Relaxed structures from a DFT study of CH2CH adsorbed on Ru(10-11)

They can include metastable forms and reference structures, such as a clean host or a free molecule. Learned potentials proposed many of the starting structures, and made any amorphous part.

A slab (C2H3Ru56), relaxed in rev-vdW-DF2 with the first 28 atoms held:
61
Lattice="9.7555 0 0 -4.8777 9.4871 0 0 0 22.5" pbc="T T F"
Ru 3.493 0 6
Ru 8.371 1.355 6
Ru 3.493 2.711 6
Ru -1.385 4.066 6
Ru 3.493 5.421 6
Ru -1.385 6.777 6
Ru 3.493 8.132 6
Ru 0.866 0 6.343
Ru 5.743 1.355 6.343
Ru 0.866 2.711 6.343
Ru 5.744 4.066 6.343
Ru 0.866 5.421 6.343
Ru 5.744 6.777 6.343
Ru 0.866 8.132 6.343
Ru 7.241 0 8.058
Ru 2.363 1.355 8.058
Ru 7.241 2.711 8.058
Ru 2.363 4.066 8.058
Ru -2.515 5.421 8.058
Ru 2.363 6.777 8.058
Ru -2.515 8.132 8.058
Ru 4.614 0 8.401
Ru -0.264 1.355 8.401
Ru 4.614 2.711 8.401
Ru -0.264 4.066 8.401
Ru 4.614 5.421 8.401
Ru -0.264 6.777 8.401
Ru 4.614 8.132 8.401
Ru 1.21 0.009 10.123
Ru 1.245 8.137 10.124
Ru 6.101 1.351 10.153
Ru 1.237 2.711 10.154
Ru 6.098 4.074 10.158
Ru 1.22 5.426 10.153
Ru 6.105 6.796 10.152
Ru 8.352 0.005 10.475
Ru 3.467 1.349 10.498
Ru -1.399 2.724 10.479
Ru 3.472 4.07 10.487
Ru -1.404 5.435 10.481
Ru 3.474 6.779 10.484
Ru -1.386 8.156 10.5
Ru 0.1 1.367 12.136
Ru 5.042 2.735 12.122
Ru 0.139 4.074 12.137
Ru 5.013 5.436 12.141
Ru 0.148 6.771 12.134
Ru 5.024 8.149 12.144
Ru 4.997 0.021 12.251
Ru 7.242 1.366 12.431
Ru 7.236 4.083 12.428
Ru 2.345 5.435 12.427
Ru -2.53 6.767 12.424
Ru 2.353 8.147 12.423
Ru 2.35 2.75 12.48
Ru -2.577 9.475 12.528
C 3.908 0.234 13.944
H 3.364 2.354 14.083
C 2.945 1.273 14.189
H -0.823 8.96 14.723
H 2.302 1.218 15.076

A slab (C2H3Ru56), relaxed in rev-vdW-DF2 with the first 28 atoms held:
61
Lattice="9.7555 0 0 -4.8777 9.4871 0 0 0 22.5" pbc="T T F"
Ru 3.493 0 6
Ru 8.371 1.355 6
Ru 3.493 2.711 6
Ru -1.385 4.066 6
Ru 3.493 5.421 6
Ru -1.385 6.777 6
Ru 3.493 8.132 6
Ru 0.866 0 6.343
Ru 5.743 1.355 6.343
Ru 0.866 2.711 6.343
Ru 5.744 4.066 6.343
Ru 0.866 5.421 6.343
Ru 5.744 6.777 6.343
Ru 0.866 8.132 6.343
Ru 7.241 0 8.058
Ru 2.363 1.355 8.058
Ru 7.241 2.711 8.058
Ru 2.363 4.066 8.058
Ru -2.515 5.421 8.058
Ru 2.363 6.777 8.058
Ru -2.515 8.132 8.058
Ru 4.614 0 8.401
Ru -0.264 1.355 8.401
Ru 4.614 2.711 8.401
Ru -0.264 4.066 8.401
Ru 4.614 5.421 8.401
Ru -0.264 6.777 8.401
Ru 4.614 8.132 8.401
Ru 1.219 8.145 10.149
Ru 1.229 -0.001 10.168
Ru 6.109 1.359 10.15
Ru 1.221 2.73 10.153
Ru 6.094 4.069 10.152
Ru 1.223 5.429 10.151
Ru 6.104 6.782 10.152
Ru 8.373 0.009 10.489
Ru 3.47 1.37 10.475
Ru -1.395 2.712 10.48
Ru 3.475 4.073 10.492
Ru -1.407 5.431 10.487
Ru 3.471 6.778 10.491
Ru -1.398 8.123 10.478
Ru 4.995 0.005 12.139
Ru 5.012 2.708 12.141
Ru 0.108 4.109 12.139
Ru 5.018 5.416 12.147
Ru 0.138 6.794 12.146
Ru 4.991 8.095 12.144
Ru 0.15 1.369 12.177
Ru 7.22 1.364 12.422
Ru 7.22 4.056 12.424
Ru 2.342 5.438 12.425
Ru -2.528 6.755 12.429
Ru 2.343 8.154 12.423
Ru 2.374 2.769 12.469
Ru -2.49 9.441 12.519
C 1.357 1.351 13.82
H 1.865 2.305 14.268
C 1.623 0.178 14.585
H -4.061 8.956 14.789
H 2.423 0.191 15.336

A slab (C2H3Ru56), relaxed in rev-vdW-DF2 with the first 28 atoms held:
61
Lattice="9.7555 0 0 -4.8777 9.4871 0 0 0 22.5" pbc="T T F"
Ru 3.493 0 6
Ru 8.371 1.355 6
Ru 3.493 2.711 6
Ru -1.385 4.066 6
Ru 3.493 5.421 6
Ru -1.385 6.777 6
Ru 3.493 8.132 6
Ru 0.866 0 6.343
Ru 5.743 1.355 6.343
Ru 0.866 2.711 6.343
Ru 5.744 4.066 6.343
Ru 0.866 5.421 6.343
Ru 5.744 6.777 6.343
Ru 0.866 8.132 6.343
Ru 7.241 0 8.058
Ru 2.363 1.355 8.058
Ru 7.241 2.711 8.058
Ru 2.363 4.066 8.058
Ru -2.515 5.421 8.058
Ru 2.363 6.777 8.058
Ru -2.515 8.132 8.058
Ru 4.614 0 8.401
Ru -0.264 1.355 8.401
Ru 4.614 2.711 8.401
Ru -0.264 4.066 8.401
Ru 4.614 5.421 8.401
Ru -0.264 6.777 8.401
Ru 4.614 8.132 8.401
Ru 6.097 1.363 10.143
Ru 1.227 8.143 10.149
Ru 1.238 0.011 10.164
Ru 1.219 2.72 10.163
Ru 6.098 4.07 10.154
Ru 1.209 5.43 10.157
Ru 6.1 6.775 10.155
Ru 8.374 0.011 10.483
Ru 3.477 1.382 10.467
Ru -1.389 2.709 10.5
Ru 3.464 4.063 10.495
Ru -1.408 5.43 10.51
Ru 3.475 6.778 10.474
Ru -1.399 8.112 10.466
Ru 4.984 0.005 12.133
Ru 5.02 2.712 12.146
Ru 5.005 5.399 12.141
Ru 0.133 6.79 12.149
Ru 4.999 8.123 12.148
Ru 0.129 1.372 12.202
Ru 0.129 4.093 12.158
Ru 7.203 1.35 12.412
Ru 2.374 2.765 12.424
Ru 7.214 4.066 12.433
Ru 2.348 5.447 12.422
Ru -2.515 6.761 12.447
Ru 2.332 8.147 12.415
Ru 2.371 0.013 12.501
C -3.781 8.471 13.904
H 0.032 0.929 14.088
C 1.068 0.405 14.163
H -3.435 7.766 14.68
H 1.578 0.851 15.029

A slab (C2H3Ru56), relaxed in rev-vdW-DF2 with the first 28 atoms held:
61
Lattice="9.7555 0 0 -4.8777 9.4871 0 0 0 22.5" pbc="T T F"
Ru 3.493 0 6
Ru 8.371 1.355 6
Ru 3.493 2.711 6
Ru -1.385 4.066 6
Ru 3.493 5.421 6
Ru -1.385 6.777 6
Ru 3.493 8.132 6
Ru 0.866 0 6.343
Ru 5.743 1.355 6.343
Ru 0.866 2.711 6.343
Ru 5.744 4.066 6.343
Ru 0.866 5.421 6.343
Ru 5.744 6.777 6.343
Ru 0.866 8.132 6.343
Ru 7.241 0 8.058
Ru 2.363 1.355 8.058
Ru 7.241 2.711 8.058
Ru 2.363 4.066 8.058
Ru -2.515 5.421 8.058
Ru 2.363 6.777 8.058
Ru -2.515 8.132 8.058
Ru 4.614 0 8.401
Ru -0.264 1.355 8.401
Ru 4.614 2.711 8.401
Ru -0.264 4.066 8.401
Ru 4.614 5.421 8.401
Ru -0.264 6.777 8.401
Ru 4.614 8.132 8.401
Ru 1.224 8.141 10.146
Ru 1.233 0.016 10.156
Ru 6.108 1.358 10.151
Ru 1.224 2.718 10.153
Ru 6.102 4.078 10.152
Ru 1.226 5.436 10.153
Ru 6.116 6.784 10.169
Ru 3.488 1.378 10.459
Ru 8.351 2.722 10.489
Ru 3.473 4.072 10.48
Ru -1.395 5.418 10.476
Ru 3.492 6.797 10.49
Ru -1.406 8.142 10.486
Ru 3.5 9.482 10.492
Ru 5.02 0.017 12.13
Ru 0.135 1.374 12.143
Ru 5.009 2.707 12.139
Ru 0.128 4.084 12.148
Ru 4.983 5.394 12.133
Ru 0.139 6.777 12.136
Ru 4.998 8.129 12.192
Ru 7.223 1.364 12.427
Ru 2.343 2.727 12.423
Ru 7.217 4.062 12.424
Ru 2.341 5.434 12.429
Ru 2.325 8.145 12.42
Ru 2.372 0.087 12.496
Ru -2.518 6.736 12.508
C -2.441 8.282 14.044
H 5.09 8.102 14.068
C -3.646 7.53 14.177
H -1.627 8.225 14.776
H 5.934 6.812 14.99

A slab (C2H3Ru56), relaxed in rev-vdW-DF2 with the first 28 atoms held:
61
Lattice="9.7555 0 0 -4.8777 9.4871 0 0 0 22.5" pbc="T T F"
Ru 3.493 0 6
Ru 8.371 1.355 6
Ru 3.493 2.711 6
Ru -1.385 4.066 6
Ru 3.493 5.421 6
Ru -1.385 6.777 6
Ru 3.493 8.132 6
Ru 0.866 0 6.343
Ru 5.743 1.355 6.343
Ru 0.866 2.711 6.343
Ru 5.744 4.066 6.343
Ru 0.866 5.421 6.343
Ru 5.744 6.777 6.343
Ru 0.866 8.132 6.343
Ru 7.241 0 8.058
Ru 2.363 1.355 8.058
Ru 7.241 2.711 8.058
Ru 2.363 4.066 8.058
Ru -2.515 5.421 8.058
Ru 2.363 6.777 8.058
Ru -2.515 8.132 8.058
Ru 4.614 0 8.401
Ru -0.264 1.355 8.401
Ru 4.614 2.711 8.401
Ru -0.264 4.066 8.401
Ru 4.614 5.421 8.401
Ru -0.264 6.777 8.401
Ru 4.614 8.132 8.401
Ru 1.226 5.428 10.133
Ru 1.229 8.129 10.149
Ru 1.223 0.009 10.155
Ru 6.103 1.369 10.157
Ru 1.234 2.725 10.154
Ru 6.097 4.078 10.157
Ru 6.106 6.774 10.16
Ru 8.353 0.003 10.485
Ru 3.471 1.356 10.477
Ru 8.359 2.713 10.479
Ru 3.467 4.071 10.49
Ru -1.402 5.426 10.477
Ru 3.49 6.779 10.487
Ru -1.409 8.133 10.484
Ru 5.016 0.004 12.136
Ru 0.145 1.371 12.135
Ru 5.029 2.685 12.127
Ru 0.116 4.078 12.127
Ru 0.147 6.78 12.141
Ru 5.022 8.15 12.142
Ru 5.011 5.431 12.207
Ru 2.348 0.002 12.427
Ru 7.232 1.36 12.431
Ru 7.252 4.059 12.423
Ru -2.507 6.784 12.433
Ru 2.345 8.157 12.426
Ru 2.378 2.645 12.523
Ru 2.31 5.486 12.529
H 4.854 4.613 13.922
C 2.734 3.995 14.002
C 3.76 4.995 14.096
H 2.04 3.878 14.85
H 3.771 5.687 14.947
